Relaxed structures from a DFT study of these cases:
- tetrakis(dimethylamido)hafnium adsorbed on a full inhibitor layer of (diethylamino)trimethylsilane (bound by SiMe3(NEt2) + H* → SiC3H9* + C4H11N; 2.5 per nm²) on amorphous HfO2 with 6.7 OH per nm²
- the reaction Hf(NMe2)4 → HfC8H24N4(H)* (in which the surface's O-H bond parts, with what it took from the surface in brackets; Hf(NMe2)4 = tetrakis(dimethylamido)hafnium) at a full inhibitor layer of (diethylamino)trimethylsilane (bound by SiMe3(NEt2) + H* → SiC3H9* + C4H11N; 2.5 per nm²) on amorphous HfO2 with 6.7 OH per nm²
- the reaction O-H* + Hf(NMe2)4 → O-Hf(NMe2)3* + HNMe2 (Hf(NMe2)4 = tetrakis(dimethylamido)hafnium) at a full inhibitor layer of (diethylamino)trimethylsilane (bound by SiMe3(NEt2) + H* → SiC3H9* + C4H11N; 2.5 per nm²) on amorphous HfO2 with 6.7 OH per nm²
- the reaction O-[C3H9Si]* + Hf(NMe2)4 → O-Hf(NMe2)3* + [C3H9Si]NMe2 (Hf(NMe2)4 = tetrakis(dimethylamido)hafnium) at a full inhibitor layer of (diethylamino)trimethylsilane (bound by SiMe3(NEt2) + H* → SiC3H9* + C4H11N; 2.5 per nm²) on amorphous HfO2 with 6.7 OH per nm²
- tetrakis(dimethylamido)hafnium adsorbed on a full inhibitor layer of (diethylamino)trimethylsilane (bound by SiMe3(NEt2) + H* → SiC3H9* + C4H11N; 2.5 per nm²), less one molecule per cell, on amorphous HfO2 with 6.7 OH per nm²
- the reaction O-H* + Hf(NMe2)4 → O-Hf(NMe2)3* + HNMe2 (Hf(NMe2)4 = tetrakis(dimethylamido)hafnium) at a full inhibitor layer of (diethylamino)trimethylsilane (bound by SiMe3(NEt2) + H* → SiC3H9* + C4H11N; 2.5 per nm²), less one molecule per cell, on amorphous HfO2 with 6.7 OH per nm²
- the reaction Hf(NMe2)4 → HfC8H24N4(H)* (in which the surface's O-H bond parts, with what it took from the surface in brackets; Hf(NMe2)4 = tetrakis(dimethylamido)hafnium) at a full inhibitor layer of (diethylamino)trimethylsilane (bound by SiMe3(NEt2) + H* → SiC3H9* + C4H11N; 2.5 per nm²), less one molecule per cell, on amorphous HfO2 with 6.7 OH per nm²
- the reaction O-[C3H9Si]* + Hf(NMe2)4 → O-Hf(NMe2)3* + [C3H9Si]NMe2 (Hf(NMe2)4 = tetrakis(dimethylamido)hafnium) at a full inhibitor layer of (diethylamino)trimethylsilane (bound by SiMe3(NEt2) + H* → SiC3H9* + C4H11N; 2.5 per nm²), less one molecule per cell, on amorphous HfO2 with 6.7 OH per nm²

They can include metastable forms and reference structures, such as a clean host or a free molecule. Learned potentials proposed many of the starting structures, and made any amorphous part.

A slab (C17H62Hf29N4O63Si3), relaxed in r2SCAN+rVV10 with the first 49 atoms held:
178
Lattice="11.0452 0 0 -0.3012 10.8186 0 0 0 32.5" pbc="T T F"
H 3.936 6.808 6
O 4.147 7.473 6.655
H 0.503 1.544 7.021
H 2.618 3.776 7.005
O 1.034 0.885 7.479
O 1.971 3.436 7.627
H 6.892 8.544 7.691
O 1.544 9.102 7.869
O 9.528 8.735 8.066
Hf 3.057 7.979 8.209
H 4.377 10.627 8.22
O 2.018 6.307 8.3
O 4.565 9.685 8.312
O 6.901 8.257 8.61
Hf -0.088 9.996 8.559
O 10.165 4.413 8.75
Hf 2.333 1.742 8.914
O 4.261 1.958 8.916
Hf 1.026 4.792 8.981
H 6.879 6.044 8.958
O 9.872 0.572 9.287
O 6.962 5.309 9.578
O 7.571 2.533 9.751
Hf 8.725 8.243 9.782
O 1.72 0.124 9.932
Hf 5.617 9.168 10.042
O 1.548 3.061 10.13
Hf 8.717 4.309 10.109
O 3.958 7.954 10.117
Hf 5.618 2.347 10.356
O 9.403 6.454 10.389
O 10.53 9.066 10.431
O 5.564 0.263 10.567
Hf 8.797 1.012 10.78
O 7.66 9.826 10.836
O 0.983 5.385 10.872
O 5.046 4.194 10.951
O 6.887 7.56 10.973
O 9.74 2.813 11.216
Hf 6.206 5.764 11.69
O 1.466 8.172 11.661
Hf 0.733 10.249 11.7
Hf -0.152 6.857 11.828
Hf 0.517 3.438 11.92
O 7.726 4.499 11.956
O 4.279 2.079 12.061
O 6.846 1.814 12.203
Hf 3.387 7.977 12.179
O 5.192 9.052 12.168
O 9.964 0.186 12.261
O 4.169 6.122 12.343
O 0.995 1.494 12.354
Hf 5.185 0.307 12.641
O 10.283 5.045 12.591
O 2.78 10.193 12.566
Hf 4.033 3.956 12.808
O 9.399 8.105 12.814
Hf 7.372 8.675 12.765
O 2.063 4.011 13.151
O 6.744 6.876 13.472
O 6.72 10.457 13.499
Hf 7.481 3.153 13.581
O 5.803 4.317 13.588
O 0.433 9.917 13.73
O 0.404 6.876 13.909
Hf 10.771 1.07 13.993
O -0.068 3.163 14.203
O 3.01 8.105 14.246
O 8.844 1.747 14.32
O 4.499 0.009 14.544
Hf 10.251 5.157 14.576
Hf 2.246 10.081 14.746
O 3.852 2.798 14.828
O 8.301 4.704 14.836
Hf 10.141 8.615 14.755
O 6.476 1.886 14.926
H 5.711 4.943 14.908
O 7.903 8.738 14.903
O 1.531 1.239 15.088
Hf 1.861 3.343 15.108
O 3.204 5.221 15.139
Hf 7.872 0.165 15.175
Hf 7.49 6.641 15.399
Hf 1.91 6.822 15.377
O 9.591 10.528 15.391
O 9.522 6.841 15.614
O 0.767 5.047 15.817
O 5.816 5.369 15.836
O 0.997 8.648 15.848
Hf 4.827 1.451 15.917
O 3.368 0.008 16.667
O 6.555 0.222 16.82
Hf 4.179 4.847 16.908
H 10.81 1.973 17.201
O 2.527 3.439 17.169
O 2.965 6.6 17.215
O 7.081 7.198 17.245
H 2.728 0.184 17.363
O 5.097 2.943 17.426
H 4.878 8.578 17.514
H 10.378 3.668 17.552
H 6.341 6.823 17.738
H 5.979 3.033 17.803
H 8.374 9.006 17.767
C 10.861 2.773 17.949
H 3.089 7.157 17.988
H 10.761 8.953 18.178
H 0.803 7.579 18.314
Si 6.373 10.344 18.337
H 8.796 10.654 18.299
Si 1.576 3.092 18.494
H 8.072 5.127 18.537
C 5.019 9.07 18.477
C 8.141 9.794 18.482
H 7.524 3.461 18.639
O 5.009 5.536 18.612
H 4.08 9.561 18.748
H 10.278 2.437 18.813
C 0.38 8.425 18.875
H 1.708 0.643 18.955
H 9.033 7.21 19.071
H 1.207 9.103 19.124
H 3.284 1.418 19.238
C 7.598 4.398 19.199
H 1.352 5.456 19.176
H 5.243 8.309 19.225
C 2.203 1.541 19.341
H 10.335 6.049 19.296
H 8.385 9.414 19.478
H 5.429 1.305 19.583
C 6.395 0.806 19.668
H 7.174 1.571 19.687
C 1.675 4.535 19.664
C 9.821 6.899 19.77
Si 5.996 5.131 19.858
H 8.289 4.2 20.025
H 2.699 4.686 20.014
N 10.742 7.974 20.069
H 10.314 0.368 20.202
H 7.032 7.363 20.25
H 1.978 1.566 20.411
H 4.611 3.145 20.477
H 1.04 4.378 20.541
H 6.414 0.305 20.642
H 3.415 7.474 20.612
H 9.347 6.535 20.684
C 6.477 6.64 20.851
C 5.125 3.943 21.015
C 10.255 0.729 21.231
H 3.913 9.91 21.151
H 10.725 1.726 21.27
H 5.606 7.139 21.28
H 2.033 6.728 21.417
H 9.19 0.87 21.478
H 4.384 4.469 21.623
C 2.839 7.461 21.552
H 5.837 3.472 21.699
H 7.122 6.339 21.682
Hf 0.272 8.728 21.866
N 2.299 8.762 21.89
C 3.321 9.765 22.066
N 10.6 10.622 22.129
H 3.502 7.07 22.341
H 2.871 10.724 22.329
H 4.027 9.49 22.866
H 8.708 8.281 22.999
N 10.632 7.489 23.33
C 10.912 0.298 23.493
H 8.722 6.589 23.515
H 0.424 1.243 23.577
C 9.22 7.562 23.65
H 9.895 0.481 23.874
H 1.346 6.516 23.918
H -0.12 5.529 24.065
C 0.285 6.548 24.174
H 0.042 10.395 24.167
H 9.047 7.877 24.69
H 0.206 6.814 25.239

A slab (C17H62Hf29N4O63Si3), relaxed in r2SCAN+rVV10 with the first 49 atoms held:
178
Lattice="11.0452 0 0 -0.3012 10.8186 0 0 0 32.5" pbc="T T F"
H 3.936 6.808 6
O 4.147 7.473 6.655
H 0.503 1.544 7.021
H 2.618 3.776 7.005
O 1.034 0.885 7.479
O 1.971 3.436 7.627
H 6.892 8.544 7.691
O 1.544 9.102 7.869
O 9.528 8.735 8.066
Hf 3.057 7.979 8.209
H 4.377 10.627 8.22
O 2.018 6.307 8.3
O 4.565 9.685 8.312
O 6.901 8.257 8.61
Hf -0.088 9.996 8.559
O 10.165 4.413 8.75
Hf 2.333 1.742 8.914
O 4.261 1.958 8.916
Hf 1.026 4.792 8.981
H 6.879 6.044 8.958
O 9.872 0.572 9.287
O 6.962 5.309 9.578
O 7.571 2.533 9.751
Hf 8.725 8.243 9.782
O 1.72 0.124 9.932
Hf 5.617 9.168 10.042
O 1.548 3.061 10.13
Hf 8.717 4.309 10.109
O 3.958 7.954 10.117
Hf 5.618 2.347 10.356
O 9.403 6.454 10.389
O 10.53 9.066 10.431
O 5.564 0.263 10.567
Hf 8.797 1.012 10.78
O 7.66 9.826 10.836
O 0.983 5.385 10.872
O 5.046 4.194 10.951
O 6.887 7.56 10.973
O 9.74 2.813 11.216
Hf 6.206 5.764 11.69
O 1.466 8.172 11.661
Hf 0.733 10.249 11.7
Hf -0.152 6.857 11.828
Hf 0.517 3.438 11.92
O 7.726 4.499 11.956
O 4.279 2.079 12.061
O 6.846 1.814 12.203
Hf 3.387 7.977 12.179
O 5.192 9.052 12.168
O 9.96 0.183 12.264
O 4.169 6.121 12.342
O 0.991 1.492 12.353
Hf 5.18 0.306 12.64
O 10.284 5.043 12.589
O 2.782 10.192 12.563
Hf 4.033 3.96 12.807
O 9.402 8.104 12.801
Hf 7.376 8.688 12.758
O 2.066 3.994 13.158
O 6.737 6.887 13.467
O 6.71 10.461 13.502
Hf 7.485 3.145 13.584
O 5.805 4.31 13.584
O 0.436 9.918 13.731
O 0.398 6.876 13.91
Hf 10.774 1.069 13.997
O -0.071 3.16 14.209
O 3.003 8.109 14.247
O 8.845 1.738 14.318
O 4.488 0.026 14.542
Hf 10.242 5.155 14.572
Hf 10.14 8.612 14.747
O 8.298 4.695 14.828
Hf 2.246 10.08 14.752
O 6.483 1.887 14.942
O 3.864 2.817 14.881
H 5.746 4.898 14.904
O 7.922 8.752 14.875
O 1.536 1.243 15.093
Hf 1.859 3.343 15.121
O 3.213 5.236 15.123
Hf 7.879 0.155 15.179
Hf 7.467 6.65 15.378
Hf 1.905 6.821 15.382
O 9.6 10.528 15.397
O 9.498 6.837 15.604
O 0.761 5.05 15.81
O 5.849 5.327 15.833
Hf 4.841 1.442 15.934
O 0.984 8.64 15.853
O 3.082 10.797 16.671
O 6.583 0.214 16.838
Hf 4.191 4.84 16.884
O 6.929 7.372 17.129
O 2.506 3.487 17.177
O 2.959 6.577 17.217
H 2.776 0.106 17.405
H 10.82 2.128 17.367
O 5.046 2.915 17.47
H 6.23 6.956 17.651
H 4.775 8.708 17.737
H 8.412 9.079 17.734
H 10.406 3.803 17.797
H 5.875 2.955 17.958
H 7.509 3.7 17.989
H 0.188 6.54 17.99
H 3.069 7.084 18.027
C 10.907 2.898 18.145
H 9.901 7.697 18.061
H 8.225 5.246 18.33
H 1.734 8.594 18.321
Si 6.438 10.403 18.383
H 8.883 10.658 18.418
O 5.06 5.596 18.549
H 0.358 9.654 18.527
C 8.196 9.808 18.514
Si 1.656 3.183 18.575
C 10.567 7.084 18.678
C 5.045 9.197 18.673
C 7.679 4.419 18.795
H 1.792 0.739 18.943
H 10.366 2.522 19.02
H 4.167 9.733 19.043
C 1.008 8.944 19.066
H 9.942 6.332 19.176
H 3.367 1.497 19.275
C 2.286 1.614 19.373
H 1.413 5.517 19.434
H 5.307 8.43 19.402
H 7.282 1.749 19.53
H 8.35 3.947 19.516
H 8.408 9.329 19.475
C 6.543 0.951 19.643
H 5.548 1.395 19.624
Si 6.189 5.176 19.664
N 0.247 7.866 19.654
C 1.914 4.601 19.754
H 1.552 9.483 19.847
H 2.979 4.827 19.854
H 7.344 7.36 19.903
H 2.047 1.604 20.441
H 4.802 3.252 20.471
H 6.679 0.527 20.644
C 6.869 6.652 20.586
H 10.028 4.726 20.723
H 1.543 4.345 20.75
C 5.414 4.033 20.927
H 10.613 10.586 21.055
H 9.178 0.042 21.249
H 6.099 7.18 21.155
H 7.63 6.32 21.301
H 2.678 6.949 21.297
H 6.171 3.542 21.543
H 4.766 4.609 21.594
H 3.586 8.444 21.561
Hf -0.079 7.729 21.655
C 10.006 4.661 21.813
C 9.783 10.509 21.766
C 2.891 7.73 22.036
H 10.665 3.827 22.106
H 8.984 4.376 22.113
N 9.639 9.151 22.25
N 10.42 5.906 22.41
N 1.672 8.382 22.471
H 10.284 0.394 22.588
H 7.557 9.255 22.609
H 3.43 7.256 22.872
H 2.6 10.2 23.019
C 8.499 9.012 23.128
C 1.932 9.426 23.433
H 8.416 7.985 23.493
H 1.001 9.91 23.733
C 10.507 5.804 23.856
H 8.572 9.679 24
H 0.173 5.025 24.17
H 9.533 5.566 24.309
H 10.847 6.75 24.293
H 2.42 9.038 24.341

A slab (C17H62Hf29N4O63Si3), relaxed in r2SCAN+rVV10 with the first 49 atoms held:
178
Lattice="11.0452 0 0 -0.3012 10.8186 0 0 0 32.5" pbc="T T F"
H 3.936 6.808 6
O 4.147 7.473 6.655
H 0.503 1.544 7.021
H 2.618 3.776 7.005
O 1.034 0.885 7.479
O 1.971 3.436 7.627
H 6.892 8.544 7.691
O 1.544 9.102 7.869
O 9.528 8.735 8.066
Hf 3.057 7.979 8.209
H 4.377 10.627 8.22
O 2.018 6.307 8.3
O 4.565 9.685 8.312
O 6.901 8.257 8.61
Hf -0.088 9.996 8.559
O 10.165 4.413 8.75
Hf 2.333 1.742 8.914
O 4.261 1.958 8.916
Hf 1.026 4.792 8.981
H 6.879 6.044 8.958
O 9.872 0.572 9.287
O 6.962 5.309 9.578
O 7.571 2.533 9.751
Hf 8.725 8.243 9.782
O 1.72 0.124 9.932
Hf 5.617 9.168 10.042
O 1.548 3.061 10.13
Hf 8.717 4.309 10.109
O 3.958 7.954 10.117
Hf 5.618 2.347 10.356
O 9.403 6.454 10.389
O 10.53 9.066 10.431
O 5.564 0.263 10.567
Hf 8.797 1.012 10.78
O 7.66 9.826 10.836
O 0.983 5.385 10.872
O 5.046 4.194 10.951
O 6.887 7.56 10.973
O 9.74 2.813 11.216
Hf 6.206 5.764 11.69
O 1.466 8.172 11.661
Hf 0.733 10.249 11.7
Hf -0.152 6.857 11.828
Hf 0.517 3.438 11.92
O 7.726 4.499 11.956
O 4.279 2.079 12.061
O 6.846 1.814 12.203
Hf 3.387 7.977 12.179
O 5.192 9.052 12.168
O 9.964 0.184 12.262
O 4.171 6.124 12.347
O 0.996 1.493 12.355
Hf 5.185 0.308 12.641
O 10.281 5.044 12.59
O 2.78 10.192 12.568
Hf 4.032 3.955 12.809
O 9.403 8.109 12.81
Hf 7.373 8.678 12.764
O 2.063 4.017 13.15
O 6.741 6.88 13.47
O 6.72 10.458 13.498
Hf 7.48 3.154 13.583
O 5.803 4.32 13.591
O 0.435 9.915 13.733
O 0.405 6.873 13.909
Hf 10.771 1.069 13.994
O -0.067 3.161 14.199
O 8.844 1.748 14.32
O 3.005 8.107 14.25
O 4.498 0.008 14.544
Hf 10.25 5.154 14.573
Hf 2.247 10.078 14.748
O 3.849 2.791 14.81
O 8.301 4.699 14.839
Hf 10.142 8.614 14.755
O 6.475 1.887 14.928
H 5.711 4.944 14.911
O 7.906 8.741 14.898
O 1.529 1.239 15.094
Hf 1.864 3.339 15.104
O 3.21 5.224 15.145
Hf 7.872 0.165 15.175
Hf 7.488 6.644 15.393
Hf 1.906 6.819 15.381
O 9.591 10.529 15.39
O 9.518 6.837 15.607
O 0.769 5.043 15.811
O 5.817 5.374 15.839
Hf 4.824 1.455 15.914
O 0.986 8.64 15.858
O 3.37 0.006 16.667
O 6.564 0.23 16.827
Hf 4.181 4.858 16.916
H 10.739 2.196 17.185
O 2.542 3.432 17.157
O 2.951 6.601 17.227
O 7.077 7.23 17.229
H 2.736 0.17 17.37
O 5.105 2.956 17.414
H 4.832 8.606 17.479
H 6.007 3.061 17.739
H 10.384 3.87 17.676
H 6.332 6.864 17.721
H 8.44 9.129 17.673
C 10.846 2.933 17.99
H 3.073 7.156 18.003
H 0.041 6.507 18.108
H 8.017 4.958 18.261
Si 6.369 10.329 18.335
H 1.358 8.556 18.449
Si 1.59 3.135 18.494
H 9.55 7.297 18.475
C 5.006 9.061 18.455
C 8.141 9.782 18.493
H 8.787 10.669 18.499
O 5.034 5.549 18.61
H 7.488 3.32 18.671
H -0.117 9.462 18.744
H 1.606 0.67 18.814
H 10.28 2.546 18.843
H 4.082 9.555 18.767
C 10.424 6.815 18.934
C 7.617 4.332 19.064
H 1.627 5.499 19.233
H 5.236 8.271 19.169
C 0.642 8.835 19.238
H 3.166 1.363 19.331
C 2.085 1.522 19.305
H 10.078 5.9 19.427
H 8.33 9.236 19.419
H 5.466 1.358 19.513
C 6.368 0.769 19.684
C 1.84 4.532 19.69
H 7.204 1.46 19.815
H 8.394 4.245 19.83
Si 6.096 5.159 19.8
N 0.058 7.674 19.88
H 7.323 7.311 20.017
H 1.169 9.452 19.974
H 2.868 4.549 20.058
H 1.728 1.51 20.34
H 6.234 0.24 20.634
H 4.78 3.196 20.623
H 1.181 4.434 20.555
C 6.713 6.692 20.68
C 5.287 4.052 21.073
H 5.892 7.301 21.067
H 3.565 8.618 21.147
H 2.871 6.992 21.236
H 9.686 9.985 21.326
H 7.332 6.409 21.536
H 10.203 3.907 21.685
H 4.552 4.607 21.664
H 6.036 3.661 21.767
H 9.293 5.424 21.755
C 3.099 7.889 21.83
Hf 0.198 7.47 21.909
H 8.069 9.494 21.857
C 9.106 9.652 22.193
C 10.013 4.802 22.303
N 1.904 8.419 22.456
H 2.555 10.431 22.523
N 0.174 5.546 22.581
H 3.859 7.598 22.573
H 1.447 3.863 22.77
N 9.674 8.449 22.762
H 9.09 10.474 22.924
H 9.511 4.464 23.222
C 2.157 9.64 23.181
C 1.148 4.774 23.314
H 2.047 5.367 23.493
H 7.861 7.811 23.646
H 1.233 10.007 23.634
C 8.915 7.998 23.908
H 2.894 9.492 23.985
H 0.759 4.45 24.292
H 9.334 7.072 24.309
H 8.917 8.747 24.715

A slab (C9H38Hf28O63Si3), relaxed in r2SCAN+rVV10 with the first 49 atoms held:
141
Lattice="11.0452 0 0 -0.3012 10.8186 0 0 0 30" pbc="T T F"
H 3.936 6.808 6
O 4.147 7.473 6.655
H 0.503 1.544 7.021
H 2.618 3.776 7.005
O 1.034 0.885 7.479
O 1.971 3.436 7.627
H 6.892 8.544 7.691
O 1.544 9.102 7.87
O 9.528 8.735 8.066
Hf 3.057 7.979 8.209
H 4.377 10.627 8.22
O 2.018 6.307 8.3
O 4.565 9.685 8.312
O 6.901 8.257 8.61
Hf -0.088 9.996 8.559
O 10.165 4.413 8.75
Hf 2.333 1.742 8.914
O 4.261 1.958 8.916
Hf 1.026 4.792 8.981
H 6.879 6.044 8.958
O 9.872 0.572 9.287
O 6.962 5.309 9.578
O 7.571 2.533 9.751
Hf 8.725 8.243 9.782
O 1.72 0.124 9.932
Hf 5.617 9.168 10.042
O 1.548 3.061 10.13
Hf 8.717 4.309 10.109
O 3.958 7.954 10.117
Hf 5.618 2.347 10.356
O 9.403 6.454 10.389
O 10.53 9.066 10.431
O 5.564 0.263 10.567
Hf 8.797 1.012 10.78
O 7.66 9.826 10.836
O 0.983 5.385 10.872
O 5.046 4.194 10.951
O 6.887 7.56 10.973
O 9.74 2.813 11.216
Hf 6.206 5.764 11.69
O 1.466 8.172 11.661
Hf 0.733 10.249 11.7
Hf -0.152 6.857 11.828
Hf 0.517 3.438 11.92
O 7.726 4.499 11.956
O 4.279 2.079 12.061
O 6.846 1.814 12.203
Hf 3.387 7.977 12.179
O 5.192 9.052 12.168
O 9.963 0.182 12.263
O 4.173 6.122 12.346
O 0.995 1.492 12.351
Hf 5.176 0.304 12.642
O 10.287 5.045 12.596
O 2.785 10.194 12.568
Hf 4.037 3.957 12.809
O 9.403 8.103 12.799
Hf 7.379 8.694 12.754
O 2.068 4.003 13.154
O 6.739 6.89 13.468
O 6.709 10.463 13.494
Hf 7.489 3.145 13.582
O 5.808 4.311 13.588
O 0.44 9.914 13.733
O 0.385 6.883 13.921
Hf 10.778 1.069 13.994
O -0.066 3.162 14.206
O 2.995 8.108 14.245
O 8.85 1.739 14.31
O 4.497 0.021 14.554
Hf 10.237 5.159 14.581
O 8.295 4.695 14.83
Hf 10.138 8.611 14.754
Hf 2.249 10.082 14.757
O 6.485 1.885 14.94
O 3.863 2.804 14.857
H 5.759 4.87 14.923
O 7.932 8.761 14.863
O 1.543 1.242 15.084
Hf 1.863 3.345 15.111
O 3.212 5.235 15.132
Hf 7.888 0.151 15.17
Hf 7.447 6.661 15.373
Hf 1.899 6.827 15.383
O 9.608 10.533 15.397
O 9.483 6.842 15.623
O 0.76 5.045 15.817
O 5.857 5.306 15.85
Hf 4.843 1.453 15.932
O 0.987 8.645 15.87
O 3.376 0.004 16.683
O 6.642 0.212 16.847
Hf 4.182 4.859 16.894
O 6.782 7.468 17.045
O 2.534 3.459 17.169
O 2.931 6.596 17.215
H -0.037 1.686 17.251
H 2.74 0.162 17.386
H 10.365 3.338 17.439
O 5.099 2.951 17.451
H 6.14 6.993 17.59
H 5.99 3.033 17.811
C 10.939 2.546 17.926
H 8.354 8.804 17.932
H 3.037 7.133 18.003
H 7.63 4.07 18.076
H 9.099 10.411 18.126
Si 6.649 10.554 18.422
Si 1.58 3.122 18.492
H 8.246 5.637 18.548
O 5.017 5.653 18.549
H 5.065 8.641 18.514
C 8.323 9.734 18.498
H 10.367 2.219 18.801
C 7.729 4.75 18.928
H 4.287 10.178 18.906
H 0.948 5.457 18.962
C 5.192 9.582 19.048
H 7.846 1.956 19.091
H 1.962 0.758 19.213
H 3.457 1.707 19.32
C 7.096 1.265 19.485
C 2.376 1.737 19.475
C 1.438 4.661 19.529
H 8.572 9.508 19.54
H 6.153 1.801 19.593
H 8.388 4.272 19.657
Si 6.119 5.323 19.719
H 2.42 5.025 19.846
H 6.999 7.611 20.053
H 5.292 9.373 20.115
H 4.838 3.284 20.389
H 0.848 4.469 20.429
H 7.418 0.983 20.492
H 2.202 1.869 20.546
C 6.563 6.846 20.698
C 5.364 4.088 20.905
H 5.697 7.275 21.206
H 4.633 4.602 21.536
H 7.304 6.59 21.46
H 6.109 3.636 21.564

A slab (C9H38Hf28O63Si3), relaxed in r2SCAN+rVV10 with the first 49 atoms held:
141
Lattice="11.0452 0 0 -0.3012 10.8186 0 0 0 30" pbc="T T F"
H 3.936 6.808 6
O 4.147 7.473 6.655
H 0.503 1.544 7.021
H 2.618 3.776 7.005
O 1.034 0.885 7.479
O 1.971 3.436 7.627
H 6.892 8.544 7.691
O 1.544 9.102 7.87
O 9.528 8.735 8.066
Hf 3.057 7.979 8.209
H 4.377 10.627 8.22
O 2.018 6.307 8.3
O 4.565 9.685 8.312
O 6.901 8.257 8.61
Hf -0.088 9.996 8.559
O 10.165 4.413 8.75
Hf 2.333 1.742 8.914
O 4.261 1.958 8.916
Hf 1.026 4.792 8.981
H 6.879 6.044 8.958
O 9.872 0.572 9.287
O 6.962 5.309 9.578
O 7.571 2.533 9.751
Hf 8.725 8.243 9.782
O 1.72 0.124 9.932
Hf 5.617 9.168 10.042
O 1.548 3.061 10.13
Hf 8.717 4.309 10.109
O 3.958 7.954 10.117
Hf 5.618 2.347 10.356
O 9.403 6.454 10.389
O 10.53 9.066 10.431
O 5.564 0.263 10.567
Hf 8.797 1.012 10.78
O 7.66 9.826 10.836
O 0.983 5.385 10.872
O 5.046 4.194 10.951
O 6.887 7.56 10.973
O 9.74 2.813 11.216
Hf 6.206 5.764 11.69
O 1.466 8.172 11.661
Hf 0.733 10.249 11.7
Hf -0.152 6.857 11.828
Hf 0.517 3.438 11.92
O 7.726 4.499 11.956
O 4.279 2.079 12.061
O 6.846 1.814 12.203
Hf 3.387 7.977 12.179
O 5.192 9.052 12.168
O 9.964 0.183 12.262
O 4.172 6.123 12.346
O 0.996 1.493 12.352
Hf 5.179 0.304 12.641
O 10.285 5.045 12.593
O 2.783 10.193 12.567
Hf 4.036 3.957 12.807
O 9.402 8.103 12.806
Hf 7.377 8.687 12.759
O 2.067 4.004 13.152
O 6.739 6.886 13.469
O 6.712 10.46 13.498
Hf 7.488 3.147 13.582
O 5.807 4.311 13.586
O 0.438 9.914 13.734
O 0.394 6.88 13.916
Hf 10.776 1.069 13.993
O -0.067 3.162 14.203
O 2.999 8.109 14.248
O 8.849 1.741 14.313
O 4.494 0.02 14.548
Hf 10.243 5.159 14.577
O 3.861 2.806 14.85
O 8.299 4.697 14.834
Hf 10.139 8.612 14.756
Hf 2.246 10.082 14.755
O 6.487 1.887 14.94
H 5.741 4.895 14.912
O 7.922 8.752 14.878
O 1.542 1.241 15.081
Hf 1.861 3.344 15.107
O 3.207 5.232 15.132
Hf 7.884 0.155 15.173
Hf 7.466 6.649 15.382
Hf 1.902 6.826 15.384
O 9.603 10.532 15.397
O 9.499 6.839 15.617
O 0.761 5.046 15.817
O 5.843 5.326 15.84
Hf 4.84 1.452 15.925
O 0.987 8.644 15.87
O 3.377 0.006 16.676
O 6.606 0.206 16.833
Hf 4.183 4.85 16.893
O 6.913 7.359 17.132
H 10.963 1.699 17.232
O 2.523 3.456 17.166
O 2.95 6.594 17.217
H 2.757 0.147 17.397
O 5.084 2.941 17.446
H 10.349 3.366 17.39
H 6.228 6.929 17.66
H 4.761 8.742 17.686
H 5.962 3.023 17.833
C 10.903 2.57 17.894
H 8.401 8.889 17.921
H 3.079 7.142 17.996
H 7.609 3.694 18.313
H 8.908 10.548 18.34
Si 6.453 10.383 18.373
Si 1.55 3.117 18.473
H 8.188 5.333 18.523
O 5.033 5.59 18.569
C 5.03 9.203 18.637
C 8.195 9.746 18.562
H 10.316 2.268 18.767
C 7.68 4.51 19.038
H 0.946 5.453 18.961
H 4.162 9.753 19.01
H 1.858 0.739 19.169
H 3.386 1.633 19.274
H 5.269 8.414 19.349
C 2.309 1.698 19.441
H 5.613 1.451 19.545
C 1.424 4.648 19.525
C 6.572 0.939 19.627
H 7.366 1.687 19.553
H 8.375 9.439 19.597
H 8.343 4.167 19.838
H 2.409 4.998 19.846
Si 6.083 5.194 19.765
H 7.154 7.403 20.126
H 4.705 3.217 20.414
H 0.829 4.458 20.422
H 2.152 1.823 20.515
H 6.621 0.513 20.634
C 6.617 6.687 20.751
C 5.233 4.013 20.94
H 5.775 7.198 21.223
H 4.496 4.56 21.534
H 7.296 6.37 21.549
H 5.936 3.546 21.633
